Relaxed structures: P-62m Pt2Ge(11-21) on Fm-3m Au(111)

1 cell of Pt2Ge(11-21) on 8 of Au(111), with [2-1-1-3] along [2-31]; the film is strained by +3.1% and +0.0% in the plane and −1.8% along its normal. The learned potential PET-MAD placed the film on the substrate, for up to three pairs of terminations. DFT then relaxed up to 6 Å on each side of the interface, with the rest of the substrate held and the rest of the film rigid, and the same atoms of each slab alone.

The interface (40 Au, 15 Ge and 30 Pt atoms), relaxed in r2SCAN+rVV10:
85
Lattice="-1.4537 7.5535 0 -7.2684 -2.5178 0 0 0 35.84" pbc="T T F"
Au -7.267 -0.842 6.811
Au -4.359 -0.842 6.811
Au -5.813 1.676 6.811
Au -2.906 1.676 6.811
Au -7.267 4.194 6.811
Au -4.359 4.194 6.811
Au -1.452 4.194 6.811
Au -2.906 6.712 6.811
Au -5.814 -0.004 9.239
Au -2.907 -0.004 9.239
Au -7.268 2.514 9.239
Au -4.361 2.514 9.239
Au -1.454 2.514 9.239
Au -5.814 5.032 9.239
Au -2.907 5.032 9.239
Au -1.453 7.55 9.239
Au -5.815 -1.679 11.61
Au -7.268 0.839 11.61
Au -4.361 0.839 11.61
Au -1.454 0.839 11.61
Au -5.815 3.357 11.61
Au -2.907 3.357 11.61
Au -4.361 5.875 11.61
Au -1.454 5.875 11.61
Au -7.264 -0.821 13.919
Au -4.327 -0.833 13.932
Au -7.25 4.158 13.931
Au -4.326 4.165 13.945
Au -2.924 6.67 13.925
Au -2.857 1.649 13.973
Au -5.78 1.676 13.951
Au -1.442 4.158 13.997
Au -1.498 7.534 16.148
Au -5.818 5.017 16.224
Au -5.806 -0.051 16.254
Au -7.272 2.457 16.347
Au -4.279 2.469 16.279
Au -2.899 -0.046 16.401
Au -2.872 5.048 16.364
Au -1.4 2.509 16.469
Ge -5.387 3.162 18.492
Pt -7.477 4.5 18.51
Ge -6.511 -0.659 18.717
Pt -4.492 0.711 18.688
Pt -1.474 0.704 18.7
Pt -2.899 3.354 18.682
Pt -4.701 5.717 18.7
Pt -7.307 1.683 19.13
Ge -2.199 5.732 19.18
Ge -2.699 1.71 20.642
Ge -5.663 5.734 20.913
Pt -7.428 -0.523 21.014
Pt -4.951 3.297 20.956
Pt -7.693 4.381 21.234
Pt -3.377 6.8 21.164
Pt -2.137 4.136 21.255
Pt -4.663 0.522 21.549
Ge -6.909 1.915 21.767
Ge -0.267 0.342 23.043
Ge -3.608 4.554 23.097
Pt -2.677 2.063 23.299
Pt -6.327 5.809 23.299
Pt -1.162 5.366 23.618
Pt -7.112 0.188 23.689
Pt -5.463 3.033 23.691
Pt -2.268 -0.713 24.04
Ge -4.519 0.588 24.209
Pt -0.154 0.526 25.513
Pt -3.734 4.391 25.517
Ge -1.269 3.117 25.578
Ge -6.527 4.063 25.585
Pt -6.035 1.467 25.97
Pt -4.805 -1.136 26.132
Pt -3.161 1.693 26.135
Pt -1.233 5.411 26.453
Ge -3.561 6.748 26.546
Pt -1.311 2.811 28.078
Pt -6.29 4.272 28.083
Ge -5.939 -0.92 28.342
Pt -3.535 0.007 28.359
Pt -0.543 0.032 28.36
Ge -3.896 2.559 28.352
Pt -3.498 4.97 28.361
Pt -6.082 1.503 28.674
Ge -8.254 2.753 28.964

The strained slab of P-62m Pt2Ge(11-21) alone (15 Ge and 30 Pt atoms), relaxed in r2SCAN+rVV10:
45
Lattice="-1.4537 7.5535 0 -7.2684 -2.5178 0 0 0 24" pbc="T T F"
Ge -5.343 3.16 6.713
Pt -7.414 4.535 6.89
Ge -6.474 -0.637 7.005
Pt -4.728 5.734 7.083
Pt -4.394 0.705 7.159
Pt -2.976 3.276 7.176
Pt -1.432 0.58 7.256
Ge -2.167 5.663 7.32
Pt -7.193 1.727 7.546
Ge -2.646 1.681 9.099
Ge -5.675 5.689 9.265
Pt -7.358 -0.502 9.356
Pt -4.94 3.278 9.352
Pt -2.047 4.196 9.595
Pt -7.711 4.354 9.636
Pt -3.392 6.696 9.602
Pt -4.631 0.486 10.007
Ge -6.856 1.897 10.169
Ge -0.26 0.33 11.416
Ge -3.565 4.507 11.448
Pt -2.628 2.013 11.688
Pt -6.278 5.759 11.688
Pt -1.113 5.316 12.008
Pt -7.063 0.138 12.079
Pt -5.414 2.983 12.08
Pt -2.219 -0.763 12.43
Ge -4.47 0.538 12.599
Pt -0.106 0.476 13.902
Pt -3.685 4.341 13.906
Ge -1.22 3.067 13.968
Ge -6.478 4.013 13.974
Pt -5.987 1.417 14.359
Pt -4.756 -1.186 14.521
Pt -3.112 1.643 14.524
Pt -1.185 5.361 14.842
Ge -3.512 6.698 14.935
Pt -1.263 2.761 16.467
Pt -6.242 4.222 16.472
Ge -5.89 -0.97 16.732
Pt -3.487 -0.043 16.748
Pt -0.495 -0.018 16.749
Ge -3.848 2.509 16.741
Pt -3.449 4.92 16.751
Pt -6.034 1.453 17.063
Ge -8.206 2.703 17.353
